Relaxed structures from a DFT study of S on N's site in Si3N4 (P63/m)

They can include metastable forms and reference structures, such as a clean host or a free molecule. Learned potentials proposed many of the starting structures, and made any amorphous part.

A periodic cell (N95SSi72, net moment 1 μB), relaxed in HSE06:
168
Lattice="0 -13.173 0 11.4082 -6.5865 0 -3.8027 6.5865 11.6245" pbc="T T T"
N 8.65 -15.379 0.729
Si 5.597 -14.592 0.727
Si 10.031 -14.336 0.73
N 5.322 -12.897 0.727
N 8.967 -11.218 0.726
N 1.418 -11.117 0.727
Si -0.209 -10.497 0.727
Si 7.395 -10.489 0.725
N 0 -8.786 0.727
N 7.609 -8.78 0.725
N 4.825 -8.738 0.725
Si 1.593 -8.124 0.727
Si 9.201 -8.115 0.725
Si 6.24 -7.735 0.724
N 1.383 -6.406 0.727
N 9.017 -6.391 0.725
N 5.209 -4.705 0.726
Si 3.598 -4.127 0.727
N 0.906 -2.226 0.726
S 3.656 -2.069 0.727
Si 1.367 -0.55 0.726
N 10.408 -17.595 2.183
Si 7.862 -15.867 2.197
N 6.313 -15.102 2.205
N 9.978 -13.394 2.184
N 2.197 -13.281 2.213
Si 5.206 -11.987 2.187
Si 9.793 -11.675 2.181
Si 2.219 -11.559 2.219
N 3.825 -10.955 2.186
N 6.595 -10.963 2.191
Si 4.027 -9.237 2.182
N 2.434 -8.552 2.185
N 10.004 -8.583 2.194
N 6.219 -6.804 2.191
Si 1.355 -5.477 2.193
Si 9.006 -5.445 2.179
Si 6.042 -5.085 2.193
N 2.794 -4.521 2.199
N -0.019 -4.434 2.186
N 7.626 -4.402 2.185
Si 0.164 -2.729 2.192
Si 5.392 -14.69 3.627
Si 10.03 -14.325 3.648
N 5.2 -12.961 3.624
N 8.974 -11.212 3.636
Si -0.218 -10.481 3.646
Si 7.399 -10.49 3.644
N -0.004 -8.773 3.635
N 4.822 -8.75 3.64
Si 1.591 -8.121 3.645
Si 9.192 -8.108 3.644
Si 6.23 -7.742 3.645
N 9.024 -6.384 3.636
N 5.189 -4.602 3.628
Si 3.589 -3.915 3.627
N 1.012 -2.212 3.616
N 3.79 -2.187 3.633
Si 2.387 -1.145 3.588
N 8.656 -15.375 3.652
N 1.393 -11.1 3.667
N 7.605 -8.779 3.659
N 1.38 -6.404 3.651
Si 5.18 -12.018 5.085
Si 2.207 -11.642 5.093
N 3.804 -10.976 5.091
N 6.583 -10.998 5.088
Si 4.014 -9.26 5.09
N 2.433 -8.552 5.097
N -1.417 -6.792 5.099
N 6.196 -6.785 5.09
Si 1.376 -5.439 5.091
Si 8.987 -5.432 5.087
Si -1.593 -5.069 5.087
Si 6.014 -5.06 5.088
N -0.002 -4.396 5.088
N 2.784 -4.421 5.08
N 7.606 -4.391 5.089
Si 0.213 -2.682 5.082
Si 7.821 -2.676 5.094
N -1.371 -1.974 5.088
N 6.235 -1.966 5.079
N 2.37 -0.2 5.062
N -1.019 2.173 5.092
N 8.626 -15.352 6.547
N 5.209 -12.97 6.535
N 1.374 -11.195 6.547
N 8.978 -11.199 6.532
Si -0.214 -10.496 6.546
Si 7.393 -10.497 6.538
N -0.003 -8.78 6.545
N 4.824 -8.761 6.539
N 7.605 -8.781 6.544
Si 1.591 -8.108 6.547
Si 9.199 -8.108 6.537
Si 6.225 -7.739 6.54
N 1.404 -6.384 6.546
N 9.013 -6.383 6.535
N 5.174 -4.609 6.537
Si 3.586 -3.909 6.531
N 1.024 -2.178 6.53
N 3.8 -2.192 6.527
Si 5.394 -1.523 6.531
Si 2.42 -1.147 6.517
Si -1.384 -7.737 6.559
Si 5.183 -12.02 7.987
N 3.804 -10.978 7.99
N 6.586 -11.002 7.988
Si 4.017 -9.263 7.989
N 2.431 -8.553 8
N -1.432 -6.788 8.014
N 6.188 -6.789 7.989
Si 1.378 -5.431 7.993
Si -1.594 -5.056 7.985
Si 6.011 -5.065 7.987
N 0.002 -4.389 7.986
N 2.781 -4.411 7.986
N 7.603 -4.396 7.988
Si 0.215 -2.673 7.983
Si 7.816 -2.681 7.994
N -1.367 -1.965 7.984
N 6.232 -1.974 7.983
N 2.393 -0.2 7.977
Si -2.426 1.148 7.989
Si 2.212 1.525 7.992
N -1.019 2.167 7.998
Si 7.388 -10.481 9.434
N -0.013 -8.774 9.445
N 4.853 -8.788 9.43
N 7.601 -8.773 9.446
Si 6.227 -7.738 9.438
N 5.171 -4.623 9.44
N -2.41 -4.514 9.411
Si 3.595 -3.902 9.43
N 1.02 -2.164 9.434
N 3.802 -2.193 9.415
Si -2.211 -1.534 9.435
Si 5.389 -1.522 9.429
Si 2.428 -1.155 9.424
N -2.423 0.183 9.428
N 5.221 0.202 9.439
Si 1.589 -8.103 9.452
Si -1.416 -7.732 9.489
N 1.398 -6.374 9.455
N 1.387 1.983 9.451
Si -0.213 2.671 9.451
N -2.792 4.375 9.46
Si 5.203 -12.032 10.896
N 3.823 -10.989 10.894
N 6.605 -11.009 10.895
Si 4.058 -9.281 10.885
N 2.51 -8.516 10.875
N 6.174 -6.806 10.9
N -1.606 -6.694 10.864
Si 1.404 -5.401 10.89
Si 5.99 -5.088 10.896
Si -1.584 -4.973 10.858
N 0.022 -4.368 10.891
N 2.792 -4.376 10.884
N 7.586 -4.433 10.891
Si 0.225 -2.65 10.893
Si 7.769 -2.729 10.884
N -1.368 -1.965 10.894
N 6.201 -1.996 10.88
N 2.417 -0.218 10.881
Si -2.448 1.11 10.886
Si 2.239 1.5 10.885
N -1.009 2.066 10.878

A periodic cell (N95SSi72, charge -3), relaxed in HSE06:
168
Lattice="0 -13.173 0 11.4082 -6.5865 0 -3.8027 6.5865 11.6245" pbc="T T T"
N 8.622 -15.344 0.726
Si 5.397 -14.693 0.733
Si 10.028 -14.326 0.719
N 5.212 -12.968 0.728
N 1.382 -11.198 0.712
N 8.987 -11.195 0.726
Si -0.207 -10.499 0.685
Si 7.399 -10.501 0.72
N 0 -8.784 0.711
N 4.824 -8.762 0.723
N 7.597 -8.781 0.727
Si 1.594 -8.103 0.716
Si 9.193 -8.109 0.727
Si 6.219 -7.727 0.716
N 9.008 -6.387 0.721
N 1.014 -2.157 0.738
Si 2.428 -1.154 0.732
N 1.383 -6.389 0.757
N 5.196 -4.603 0.769
Si 3.605 -3.914 0.805
N 3.808 -2.191 0.767
N 10.397 -17.592 2.118
Si 7.822 -15.846 2.181
N 6.235 -15.14 2.187
N 2.399 -13.375 2.186
N 9.996 -13.373 2.173
Si 5.185 -12.018 2.174
Si 2.221 -11.65 2.165
Si 9.823 -11.647 2.176
N 3.812 -10.974 2.162
N 6.592 -11.002 2.175
Si 4.016 -9.257 2.175
N 2.434 -8.552 2.174
N 10.029 -8.562 2.181
N 6.192 -6.792 2.184
Si 1.385 -5.433 2.194
Si 8.994 -5.437 2.175
Si 6.028 -5.063 2.202
N 0.005 -4.385 2.192
N 7.619 -4.388 2.189
Si 0.212 -2.669 2.186
N 2.791 -4.415 2.25
N 8.624 -15.332 3.628
Si 5.393 -14.695 3.639
Si 10.033 -14.324 3.628
N 5.209 -12.969 3.623
N 1.393 -11.189 3.597
N 8.98 -11.2 3.625
Si -0.198 -10.499 3.56
Si 7.393 -10.499 3.632
N 0.005 -8.776 3.593
N 4.819 -8.762 3.631
N 7.602 -8.787 3.629
Si 1.593 -8.103 3.628
Si 9.196 -8.107 3.642
Si 6.223 -7.742 3.638
N 1.403 -6.381 3.645
N 8.991 -6.394 3.61
N 1.017 -2.169 3.64
N 5.193 -4.607 3.655
Si 3.602 -3.917 3.683
N 3.799 -2.194 3.657
Si 2.418 -1.141 3.652
N -1.04 2.161 4.919
Si 5.174 -12.021 5.082
Si 2.193 -11.611 5.094
N 3.807 -10.973 5.06
N 6.584 -11.009 5.073
Si 4.004 -9.257 5.092
N 2.426 -8.539 5.077
N -1.408 -6.781 5.072
N 6.17 -6.795 5.086
Si 1.382 -5.447 5.109
Si 8.985 -5.447 5.096
Si -1.594 -5.06 5.084
Si 6.037 -5.064 5.107
N 2.812 -4.452 5.125
N 0.004 -4.396 5.083
N 7.612 -4.381 5.067
Si 0.212 -2.677 5.1
Si 7.824 -2.673 5.088
N -1.38 -1.99 5.089
N 6.237 -1.962 5.082
N 2.387 -0.188 5.1
N 8.599 -15.293 6.532
N 5.209 -12.971 6.524
N 8.96 -11.22 6.529
N 1.375 -11.022 6.463
Si 7.371 -10.504 6.54
N -0.06 -8.798 6.51
N 4.8 -8.768 6.549
N 7.58 -8.794 6.522
Si 1.541 -8.162 6.538
Si 9.172 -8.07 6.547
Si -1.39 -7.724 6.538
N 1.382 -6.407 6.547
N 8.959 -6.379 6.514
N 1.069 -2.24 6.532
N 3.823 -2.226 6.529
Si 5.402 -1.522 6.542
Si -0.379 2.607 6.471
Si 6.213 -7.742 6.55
N 5.243 -4.606 6.57
Si 3.635 -3.944 6.57
Si 2.448 -1.164 6.552
Si 5.073 -12.019 7.987
N 3.69 -11.002 7.991
N 6.534 -11.01 7.98
Si 3.957 -9.306 7.992
N 2.396 -8.545 7.993
N -1.409 -6.77 7.991
N 6.186 -6.791 7.993
Si 1.374 -5.448 7.997
Si 6.184 -5.05 7.999
Si -1.586 -5.039 7.985
N 2.815 -4.463 8.005
N 0.01 -4.378 7.991
N 7.764 -4.37 7.998
Si 7.834 -2.68 7.994
Si 0.194 -2.628 7.993
N -1.477 -2.112 7.992
N 6.237 -1.966 7.994
N 2.629 -0.23 7.995
S 0.031 0.21 7.996
Si -1.853 1.358 7.996
Si 1.942 1.444 7.995
Si 7.373 -10.504 9.417
N 4.8 -8.768 9.434
Si 1.541 -8.163 9.449
Si -1.39 -7.725 9.445
Si 6.214 -7.741 9.434
N 1.385 -6.408 9.449
N -2.447 -4.633 9.44
N 5.24 -4.605 9.43
Si 3.633 -3.943 9.442
Si -2.235 -1.482 9.437
Si 5.401 -1.522 9.444
Si 2.447 -1.163 9.438
N 5.209 0.201 9.449
N -0.06 -8.799 9.474
N 7.582 -8.793 9.452
N 1.071 -2.242 9.453
N 3.822 -2.225 9.47
N -2.451 0.209 9.476
N 1.375 2.151 9.527
Si -0.379 2.606 9.518
N -2.81 4.467 9.457
Si 5.175 -12.022 10.891
N 3.808 -10.973 10.921
N 6.584 -11.01 10.877
Si 4.006 -9.258 10.891
N 2.426 -8.541 10.91
N -1.405 -6.783 10.911
N 6.169 -6.793 10.899
Si 1.384 -5.447 10.886
Si -1.59 -5.062 10.885
Si 6.032 -5.062 10.893
N 2.812 -4.451 10.894
N 0.007 -4.398 10.897
N 7.608 -4.379 10.932
Si 0.214 -2.678 10.886
Si 7.82 -2.672 10.901
N -1.376 -1.986 10.894
N 6.232 -1.965 10.907
N 2.385 -0.188 10.892
Si -2.426 1.141 10.895
Si 2.194 1.563 10.896
N -1.042 2.162 11.071

A periodic cell (N95SSi72, charge -2, net moment 1 μB), relaxed in HSE06:
168
Lattice="0 -13.173 0 11.4082 -6.5865 0 -3.8027 6.5865 11.6245" pbc="T T T"
S 10.857 -6.605 0.349
N 8.61 -15.318 0.74
Si 5.399 -14.694 0.726
Si 10.028 -14.321 0.729
N 5.212 -12.967 0.733
N 8.966 -11.259 0.733
N 1.422 -11.097 0.728
Si -0.221 -10.461 0.726
Si 7.403 -10.509 0.73
N 4.834 -8.768 0.726
N 7.615 -8.809 0.731
N 0.021 -8.739 0.741
Si 1.609 -8.109 0.723
Si 9.277 -8.11 0.682
Si 6.263 -7.753 0.724
N 1.459 -6.386 0.72
N 5.173 -4.62 0.722
Si 3.595 -3.911 0.721
N 1.072 -2.305 0.728
N 3.805 -2.195 0.728
Si 2.402 -1.173 0.721
Si 8.976 -5.379 1.968
N 10.35 -17.442 2.196
Si 7.81 -15.829 2.194
N 6.223 -15.113 2.191
N 2.373 -13.375 2.168
N 10.004 -13.382 2.192
Si 5.187 -12.023 2.193
Si 9.811 -11.661 2.187
Si 2.207 -11.637 2.172
N 3.809 -10.981 2.191
N 6.589 -11.011 2.191
Si 4.027 -9.264 2.178
N 9.996 -8.727 2.197
N 2.447 -8.548 2.186
N 6.191 -6.786 2.174
Si 1.399 -5.447 2.173
Si 6.012 -5.053 2.18
N 0.008 -4.437 2.189
N 2.792 -4.417 2.18
N 7.563 -4.343 2.24
Si 0.208 -2.726 2.177
N 9.043 -6.364 3.529
Si 5.386 -14.687 3.642
Si 10.032 -14.321 3.643
N 1.371 -11.193 3.629
N 8.965 -11.229 3.648
Si -0.219 -10.469 3.624
Si 7.393 -10.496 3.64
N 4.828 -8.763 3.636
N 7.601 -8.78 3.639
Si 1.606 -8.101 3.636
Si 9.198 -8.095 3.578
Si 6.232 -7.736 3.624
N 1.431 -6.379 3.637
N 5.16 -4.622 3.639
Si 3.585 -3.91 3.633
N 1.019 -2.189 3.624
N 3.793 -2.191 3.632
Si 2.408 -1.154 3.621
N 8.615 -15.314 3.652
N 5.2 -12.964 3.658
N 0.016 -8.757 3.665
Si 8.994 -5.438 5.005
Si 5.18 -12.018 5.119
Si 2.205 -11.649 5.08
N 3.799 -10.977 5.095
N 6.581 -10.996 5.098
Si 4.021 -9.262 5.089
N 2.437 -8.554 5.092
N -1.401 -6.789 5.103
N 6.196 -6.789 5.081
Si 1.375 -5.428 5.086
Si -1.6 -5.068 5.096
Si 6.016 -5.062 5.08
N -0.009 -4.388 5.089
N 2.774 -4.405 5.088
N 7.608 -4.391 5.083
Si 0.197 -2.668 5.073
Si 7.812 -2.673 5.089
N -1.38 -1.955 5.062
N 6.221 -1.969 5.096
N 2.38 -0.204 5.078
N -1.018 2.185 5.076
N 8.618 -15.344 6.547
N 1.376 -11.2 6.537
Si -0.213 -10.5 6.529
N -0.001 -8.783 6.545
N 4.825 -8.762 6.541
N 7.608 -8.783 6.529
Si 1.592 -8.11 6.541
Si 9.197 -8.097 6.513
Si -1.383 -7.743 6.55
Si 6.231 -7.742 6.533
N 1.405 -6.383 6.538
N 9.016 -6.372 6.497
N 5.171 -4.618 6.532
Si 3.587 -3.909 6.538
N 1.016 -2.179 6.528
N 3.797 -2.193 6.531
Si 2.416 -1.154 6.533
N 5.212 -12.96 6.579
N 8.972 -11.207 6.55
Si 7.385 -10.499 6.554
Si 5.39 -1.512 6.554
N 3.81 -10.982 8.004
N 6.582 -10.985 8.008
Si 4.021 -9.266 8
N 2.429 -8.563 7.99
N -1.413 -6.794 8.004
N 6.205 -6.792 7.979
Si 1.375 -5.437 7.994
Si -1.606 -5.068 8.008
Si 6.007 -5.073 7.986
N -0.008 -4.397 7.992
N 2.774 -4.414 7.986
N 7.6 -4.39 7.986
Si 0.211 -2.679 7.983
Si 7.803 -2.67 8
N -1.367 -1.965 7.967
N 6.218 -1.976 7.994
N 2.384 -0.205 7.985
Si -2.423 1.159 7.961
Si 2.219 1.522 7.994
N -1.017 2.177 7.981
Si 5.192 -12.035 8.082
N 0.004 -8.788 9.443
N 4.814 -8.737 9.441
N 7.628 -8.74 9.404
Si 6.226 -7.732 9.444
N 1.413 -6.389 9.445
N 5.15 -4.671 9.428
Si 3.589 -3.922 9.444
N 1.016 -2.179 9.434
N 3.782 -2.208 9.418
Si -2.192 -1.507 9.425
Si 2.422 -1.156 9.443
N -2.359 0.212 9.417
N 1.382 1.964 9.444
Si -0.2 2.666 9.439
Si 7.38 -10.447 9.457
Si 1.602 -8.118 9.454
Si -1.38 -7.747 9.458
N -2.443 -4.61 9.457
Si 5.384 -1.543 9.475
N 5.238 0.191 9.534
N -2.786 4.406 9.452
N 6.126 -2.307 10.828
N 3.825 -11.008 10.902
N 6.51 -10.743 10.88
Si 4.042 -9.306 10.907
N 2.44 -8.569 10.902
N -1.366 -6.79 10.903
N 6.203 -6.79 10.896
Si 1.379 -5.437 10.901
Si -1.598 -5.059 10.908
Si 6.015 -5.057 10.893
N 0.004 -4.392 10.89
N 2.784 -4.425 10.897
N 7.63 -4.444 10.888
Si 0.22 -2.675 10.896
Si 7.803 -2.725 10.892
N -1.359 -1.959 10.883
N 2.381 -0.216 10.897
Si -2.394 1.136 10.886
Si 2.246 1.519 10.901
N -1.003 2.166 10.887
Si 5.324 1.108 11.158

A periodic cell (N95SSi72, charge +1), relaxed in HSE06:
168
Lattice="0 -13.173 0 11.4082 -6.5865 0 -3.8027 6.5865 11.6245" pbc="T T T"
N 8.648 -15.366 0.726
Si 5.715 -14.516 0.726
Si 10.032 -14.32 0.727
N 5.284 -12.881 0.726
N 1.371 -11.163 0.726
N 8.957 -11.211 0.725
Si -0.227 -10.487 0.726
Si 7.384 -10.486 0.725
N -0.007 -8.779 0.727
N 7.599 -8.778 0.724
N 4.813 -8.738 0.725
Si 1.583 -8.115 0.726
Si 9.185 -8.11 0.725
Si 6.227 -7.738 0.725
N 1.369 -6.393 0.726
N 9.027 -6.386 0.725
N 5.204 -4.723 0.726
Si 3.572 -4.278 0.726
S 3.796 -2.192 0.726
N 0.901 -2.145 0.726
Si 2.102 -0.954 0.726
N 10.389 -17.584 2.182
Si 7.877 -15.869 2.199
N 6.333 -15.077 2.207
N 9.986 -13.378 2.182
N 2.28 -13.312 2.207
Si 5.185 -11.967 2.2
Si 9.787 -11.658 2.181
Si 2.193 -11.578 2.199
N 3.796 -10.952 2.179
N 6.583 -10.963 2.19
Si 4.011 -9.234 2.181
N 9.999 -8.565 2.19
N 2.422 -8.545 2.182
N 6.215 -6.806 2.19
Si 1.319 -5.474 2.199
Si 8.998 -5.444 2.181
Si 6.044 -5.093 2.2
N 2.777 -4.533 2.207
N -0.025 -4.398 2.179
N 7.618 -4.398 2.179
Si 0.159 -2.688 2.2
Si 5.398 -14.678 3.633
Si 10.034 -14.319 3.644
N 5.188 -12.955 3.624
N 8.968 -11.204 3.636
Si -0.228 -10.485 3.644
Si 7.391 -10.488 3.645
N -0.007 -8.778 3.634
N 4.814 -8.751 3.636
Si 1.583 -8.117 3.644
Si 9.183 -8.103 3.645
Si 6.222 -7.744 3.645
N 9.015 -6.38 3.636
N 5.187 -4.602 3.624
Si 3.59 -3.922 3.633
N 1.013 -2.191 3.624
N 3.796 -2.192 3.614
Si 2.401 -1.148 3.633
N 8.66 -15.371 3.652
N 1.37 -11.15 3.652
N 7.599 -8.778 3.655
N 1.358 -6.4 3.652
Si 5.173 -12.013 5.09
Si 2.202 -11.639 5.092
N 3.795 -10.972 5.086
N 6.576 -10.996 5.087
Si 4.008 -9.256 5.087
N 2.424 -8.552 5.093
N -1.417 -6.786 5.093
N 6.189 -6.784 5.088
Si 1.367 -5.435 5.092
Si 8.98 -5.429 5.087
Si -1.6 -5.062 5.087
Si 6.011 -5.06 5.089
N -0.007 -4.389 5.086
N 2.778 -4.418 5.078
N 7.601 -4.387 5.086
Si 0.205 -2.676 5.09
Si 7.82 -2.674 5.092
N -1.377 -1.968 5.087
N 6.233 -1.96 5.078
N 2.378 -0.197 5.078
N -1.027 2.177 5.093
N 8.623 -15.346 6.544
N 5.2 -12.968 6.535
N 1.367 -11.194 6.544
N 8.972 -11.196 6.535
Si -0.22 -10.495 6.543
Si 7.386 -10.494 6.538
N -0.007 -8.778 6.549
N 4.818 -8.758 6.535
N 7.599 -8.778 6.542
Si 1.587 -8.105 6.544
Si 9.191 -8.105 6.538
Si -1.386 -7.735 6.544
Si 6.22 -7.736 6.538
N 1.398 -6.381 6.544
N 9.006 -6.38 6.535
N 5.17 -4.606 6.535
Si 3.582 -3.908 6.532
N 1.018 -2.174 6.535
N 3.796 -2.192 6.523
Si 5.39 -1.519 6.532
Si 2.417 -1.148 6.532
Si 5.177 -12.017 7.987
N 3.798 -10.974 7.99
N 6.578 -10.999 7.987
Si 4.017 -9.26 7.985
N 2.429 -8.548 7.998
N -1.423 -6.784 7.998
N 6.186 -6.784 7.987
Si 1.37 -5.426 7.988
Si -1.601 -5.053 7.985
Si 6.005 -5.061 7.987
N -0.007 -4.385 7.99
N 2.774 -4.409 7.984
N 7.597 -4.388 7.99
Si 0.207 -2.67 7.987
Si 7.81 -2.676 7.988
N -1.376 -1.965 7.987
N 6.227 -1.968 7.984
N 2.387 -0.198 7.984
Si -2.436 1.152 7.985
Si 2.209 1.526 7.988
N -1.025 2.17 7.998
Si 7.377 -10.486 9.435
N 4.857 -8.785 9.425
N 7.599 -8.778 9.446
Si 1.595 -8.092 9.443
Si -1.402 -7.735 9.443
Si 6.231 -7.733 9.435
N -2.432 -4.564 9.425
N 5.165 -4.616 9.439
Si 3.588 -3.901 9.428
N 1.012 -2.165 9.439
N 3.796 -2.192 9.417
Si -2.22 -1.53 9.435
Si 5.38 -1.517 9.428
Si 2.42 -1.157 9.428
N -2.444 0.187 9.425
N 5.211 0.206 9.439
Si -0.212 2.665 9.443
N -0.006 -8.778 9.462
N 1.386 -6.368 9.452
N 1.384 1.983 9.452
N -2.79 4.397 9.452
Si 5.195 -12.03 10.894
N 3.815 -10.985 10.897
N 6.586 -10.998 10.895
Si 4.075 -9.283 10.878
N 2.53 -8.49 10.87
N 6.183 -6.792 10.895
N -1.522 -6.726 10.87
Si 1.382 -5.38 10.877
Si 5.984 -5.071 10.894
Si -1.61 -4.992 10.878
N -0.006 -4.365 10.898
N 2.78 -4.377 10.884
N 7.58 -4.398 10.898
Si 7.765 -2.688 10.877
Si 0.209 -2.647 10.894
N -1.381 -1.958 10.895
N 6.196 -1.979 10.884
N 2.412 -0.22 10.884
Si -2.484 1.113 10.878
Si 2.242 1.493 10.877
N -1.026 2.054 10.869

A periodic cell (N95SSi72, charge -1), relaxed in HSE06:
168
Lattice="0 -13.173 0 11.4082 -6.5865 0 -3.8027 6.5865 11.6245" pbc="T T T"
N 8.643 -15.376 0.73
Si 5.574 -14.609 0.728
Si 10.033 -14.343 0.731
N 5.342 -12.902 0.727
N 8.97 -11.226 0.727
N 1.47 -11.03 0.726
Si -0.187 -10.516 0.727
Si 7.404 -10.484 0.726
N -0.002 -8.791 0.727
N 7.621 -8.777 0.724
N 4.834 -8.743 0.723
Si 1.595 -8.138 0.726
Si 9.224 -8.104 0.724
Si 6.25 -7.736 0.721
N 1.387 -6.414 0.726
N 8.959 -6.388 0.725
N 5.21 -4.699 0.724
Si 3.6 -4.097 0.725
N 0.93 -2.256 0.725
S 3.627 -2.043 0.726
Si 1.003 -0.429 0.725
N 10.404 -17.584 2.183
Si 7.858 -15.866 2.198
N 6.308 -15.109 2.206
N 9.976 -13.399 2.187
N 2.161 -13.28 2.19
Si 5.213 -11.992 2.185
Si 9.798 -11.679 2.183
Si 2.227 -11.582 2.206
N 3.836 -10.96 2.191
N 6.602 -10.962 2.191
Si 4.031 -9.244 2.179
N 10.002 -8.605 2.195
N 2.446 -8.541 2.188
N 6.214 -6.803 2.191
Si 1.363 -5.481 2.189
Si 9.009 -5.444 2.174
Si 6.041 -5.083 2.19
N 2.802 -4.525 2.197
N -0.016 -4.448 2.193
N 7.626 -4.4 2.19
Si 0.18 -2.74 2.172
Si 2.372 -1.127 3.545
Si 5.386 -14.693 3.626
N 5.215 -12.962 3.626
N 8.975 -11.217 3.64
Si -0.208 -10.481 3.64
Si 7.402 -10.49 3.645
N 0 -8.771 3.637
N 4.826 -8.753 3.641
Si 1.597 -8.122 3.644
Si 9.199 -8.112 3.637
Si 6.231 -7.742 3.643
N 9.028 -6.386 3.632
N 5.189 -4.599 3.628
Si 3.587 -3.907 3.623
N 1.015 -2.223 3.61
N 3.784 -2.182 3.632
N 8.654 -15.372 3.655
Si 10.033 -14.327 3.651
N 1.405 -11.084 3.662
N 7.607 -8.779 3.661
N 1.386 -6.406 3.653
Si 5.184 -12.02 5.085
Si 2.209 -11.645 5.083
N 3.808 -10.979 5.094
N 6.587 -10.997 5.09
Si 4.017 -9.263 5.089
N 2.438 -8.551 5.099
N -1.415 -6.795 5.105
N 6.196 -6.785 5.09
Si 1.379 -5.44 5.09
Si 8.992 -5.432 5.081
Si -1.591 -5.072 5.091
Si 6.015 -5.059 5.085
N 0 -4.399 5.091
N 2.786 -4.422 5.08
N 7.609 -4.393 5.089
Si 0.218 -2.684 5.072
Si 7.821 -2.676 5.096
N -1.368 -1.976 5.085
N 6.234 -1.97 5.08
N 2.367 -0.202 5.052
N -1.013 2.173 5.088
N 5.215 -12.971 6.537
N 1.378 -11.195 6.542
N 8.982 -11.2 6.536
Si -0.21 -10.497 6.543
Si 7.398 -10.498 6.541
N -0.001 -8.78 6.545
N 4.826 -8.763 6.54
N 7.609 -8.781 6.543
Si 1.593 -8.109 6.548
Si 9.204 -8.108 6.534
Si 6.228 -7.74 6.54
N 1.409 -6.385 6.547
N 9.016 -6.383 6.531
N 5.176 -4.61 6.536
Si 3.587 -3.908 6.53
N 1.026 -2.181 6.525
N 3.802 -2.192 6.526
Si 5.396 -1.525 6.533
Si 2.42 -1.147 6.504
N 8.627 -15.354 6.55
Si -1.384 -7.737 6.571
Si 5.189 -12.021 7.991
N 3.808 -10.98 7.989
N 6.591 -11.001 7.991
Si 4.017 -9.264 7.991
N 2.431 -8.556 8.001
N -1.435 -6.79 8.023
N 6.19 -6.79 7.989
Si 1.381 -5.433 7.995
Si -1.593 -5.06 7.995
Si 6.013 -5.066 7.987
N 0.005 -4.392 7.983
N 2.784 -4.411 7.985
N 7.604 -4.398 7.983
Si 0.218 -2.677 7.978
Si 7.821 -2.682 8.002
N -1.361 -1.963 7.979
N 6.233 -1.977 7.984
N 2.393 -0.201 7.97
Si -2.423 1.148 7.987
Si 2.213 1.524 7.988
N -1.016 2.166 7.994
Si 7.397 -10.482 9.44
N -0.018 -8.769 9.444
N 4.852 -8.785 9.429
N 7.605 -8.771 9.443
Si 6.23 -7.74 9.44
N 5.171 -4.628 9.438
N -2.398 -4.499 9.414
Si 3.598 -3.902 9.431
N 1.024 -2.168 9.429
N 3.804 -2.192 9.411
Si -2.204 -1.535 9.433
Si 5.395 -1.527 9.435
Si 2.428 -1.155 9.419
N -2.418 0.182 9.423
N 5.225 0.2 9.441
N 1.387 1.985 9.445
Si 1.583 -8.107 9.454
Si -1.431 -7.714 9.53
N 1.412 -6.376 9.454
Si -0.215 2.679 9.451
N -2.79 4.364 9.464
Si 5.206 -12.032 10.9
N 3.823 -10.987 10.887
N 6.601 -10.997 10.894
Si 4.055 -9.28 10.886
N 2.505 -8.523 10.875
N 6.172 -6.811 10.901
N -1.642 -6.694 10.885
Si 1.41 -5.405 10.893
Si 5.995 -5.091 10.896
Si -1.576 -4.996 10.87
N 0.033 -4.373 10.885
N 2.799 -4.376 10.885
N 7.59 -4.448 10.882
Si 0.229 -2.657 10.891
Si 7.785 -2.739 10.903
N -1.356 -1.954 10.888
N 6.199 -2.018 10.877
N 2.411 -0.218 10.875
Si -2.44 1.106 10.887
Si 2.238 1.502 10.883
N -1.001 2.062 10.877
